Relaxed structures: F-43m CdTe(100) on Fm-3m BaSe(100)

2 cells of CdTe(100) on 2 of BaSe(100), with [001] along [001]; the film is strained by +1.3% and +1.3% in the plane and −1.7% along its normal. The learned potential PET-MAD placed the film on the substrate, for up to three pairs of terminations. DFT then relaxed up to 6 Å on each side of the interface, with the rest of the substrate held and the rest of the film rigid, and the same atoms of each slab alone.

The interface (12 Ba, 14 Cd, 12 Se and 14 Te atoms), relaxed in r2SCAN+rVV10:
52
Lattice="4.6734 4.6734 0 -4.6734 4.6734 0 0 0 53.76" pbc="T T F"
Se 0.002 0.005 7.291
Ba -2.334 2.341 7.314
Ba 2.339 2.34 7.314
Se 0.002 4.679 7.291
Ba 0.003 0.005 10.544
Se -2.335 2.343 10.549
Se 2.338 2.343 10.549
Ba 0.003 4.679 10.544
Se 0 0 13.864
Ba -2.337 2.337 13.864
Ba 2.337 2.337 13.864
Se 0 4.673 13.864
Ba 0 0 17.169
Se -2.337 2.337 17.169
Se 2.337 2.337 17.169
Ba 0 4.673 17.169
Ba 2.336 6.989 20.45
Ba 2.337 2.353 20.467
Se -4.651 4.676 20.484
Se -0.023 4.675 20.484
Se 2.337 2.426 23.655
Ba -4.618 4.666 23.769
Ba -0.056 4.666 23.77
Se 2.336 6.965 23.816
Cd 2.338 6.136 26.395
Te 0.245 1.029 27.185
Te -0.242 5.703 27.186
Cd 0.041 3.399 28.805
Cd -0.032 8.072 28.807
Te -2.332 3.323 30.388
Te 2.341 3.339 30.43
Cd -2.333 5.667 32
Cd 2.34 5.667 32
Te 0.003 0.994 33.604
Te 0.004 5.667 33.604
Cd 0.003 3.331 35.207
Cd 0.004 8.004 35.207
Te -2.333 3.331 36.811
Te 2.34 3.331 36.811
Cd -2.333 5.667 38.415
Cd 2.34 5.667 38.415
Te 0.003 0.994 40.019
Te 0.004 5.667 40.019
Cd 0.003 3.331 41.622
Cd 0.004 8.004 41.622
Te -2.321 3.329 43.219
Te 2.327 3.329 43.22
Cd -2.335 5.665 44.834
Cd 2.348 5.666 44.837
Te 0.007 0.704 46.489
Cd -0.007 3.337 46.491
Te 0.004 5.97 46.477

The strained slab of F-43m CdTe(100) alone (14 Cd and 14 Te atoms), relaxed in r2SCAN+rVV10:
28
Lattice="4.6734 4.6734 0 -4.6734 4.6734 0 0 0 33.6" pbc="T T F"
Te 0.3 0.992 7.125
Te -0.294 5.668 7.127
Cd 2.34 5.664 7.114
Cd 0.006 3.329 8.777
Cd 0.006 8.004 8.78
Te -2.332 3.317 10.4
Te 2.34 3.346 10.4
Cd -2.333 5.667 11.995
Cd 2.34 5.667 11.995
Te 0.004 0.994 13.599
Te 0.004 5.667 13.599
Cd 0.004 3.331 15.202
Cd 0.004 8.004 15.202
Te -2.333 3.331 16.806
Te 2.341 3.331 16.806
Cd -2.333 5.667 18.41
Cd 2.34 5.667 18.41
Te 0.004 0.994 20.014
Te 0.004 5.667 20.014
Cd 0.004 3.331 21.617
Cd 0.004 8.004 21.617
Te -2.321 3.329 23.214
Te 2.328 3.329 23.215
Cd -2.334 5.664 24.829
Cd 2.348 5.665 24.831
Te 0.007 0.704 26.485
Cd -0.007 3.337 26.486
Te 0.004 5.97 26.472

The interface (12 Ba, 14 Cd, 12 Se and 14 Te atoms), relaxed in r2SCAN+rVV10:
52
Lattice="4.6734 4.6734 0 -4.6734 4.6734 0 0 0 56" pbc="T T F"
Se 0.002 0.005 6.791
Ba -2.334 2.341 6.814
Ba 2.339 2.34 6.814
Se 0.002 4.679 6.791
Ba 0.003 0.005 10.043
Se -2.335 2.343 10.049
Se 2.338 2.343 10.049
Ba 0.003 4.679 10.043
Se 0 0 13.364
Ba -2.337 2.337 13.364
Ba 2.337 2.337 13.364
Se 0 4.673 13.364
Ba 0 0 16.669
Se -2.337 2.337 16.669
Se 2.337 2.337 16.669
Ba 0 4.673 16.669
Ba -2.33 2.334 19.978
Se -4.661 4.673 19.981
Se 0 4.673 19.978
Ba -2.33 7.012 19.977
Se 2.348 2.369 23.236
Ba -4.664 4.673 23.248
Ba 0.015 4.674 23.244
Se 2.349 6.98 23.239
Te -2.312 4.7 26.088
Cd -2.293 2.929 28.121
Cd -2.292 6.471 28.121
Te 0.043 2.362 29.631
Te 0.043 7.034 29.633
Cd 0.025 0.025 31.25
Cd 0.059 4.697 31.251
Te -2.295 4.694 32.847
Te 2.378 4.694 32.847
Cd -2.295 2.358 34.45
Cd -2.295 7.031 34.45
Te 0.042 2.358 36.054
Te 0.042 7.031 36.054
Cd -4.632 4.694 37.658
Cd 0.042 4.694 37.658
Te -2.295 4.694 39.262
Te 2.378 4.694 39.262
Cd -2.295 2.358 40.865
Cd -2.295 7.031 40.865
Te 0.042 2.358 42.469
Te 0.042 7.031 42.469
Cd 0.044 0.044 44.062
Cd 0.049 4.67 44.065
Te -2.293 4.706 45.681
Te 2.383 4.702 45.687
Cd -1.673 7.04 47.164
Cd 1.777 7.047 47.159
Te 0.054 7.003 49.222

The strained slab of F-43m CdTe(100) alone (14 Cd and 14 Te atoms), relaxed in r2SCAN+rVV10:
28
Lattice="4.6734 4.6734 0 -4.6734 4.6734 0 0 0 38.4" pbc="T T F"
Te -2.364 4.686 7.636
Cd -2.261 2.967 9.681
Cd -2.258 6.41 9.677
Te 0.066 2.354 11.176
Te 0.065 7.02 11.179
Cd -4.648 4.688 12.789
Cd 0.067 4.685 12.796
Te -2.289 4.687 14.389
Te 2.385 4.687 14.389
Cd -2.289 2.35 15.993
Cd -2.289 7.024 15.993
Te 0.048 2.35 17.596
Te 0.048 7.024 17.596
Cd -4.626 4.687 19.2
Cd 0.048 4.687 19.2
Te -2.289 4.687 20.804
Te 2.385 4.687 20.804
Cd -2.289 2.35 22.408
Cd -2.289 7.024 22.408
Te 0.048 2.35 24.011
Te 0.048 7.024 24.011
Cd -4.623 4.71 25.604
Cd 0.055 4.662 25.607
Te -2.286 4.699 27.223
Te 2.39 4.694 27.229
Cd -1.666 7.032 28.706
Cd 1.783 7.039 28.701
Te 0.061 6.995 30.764
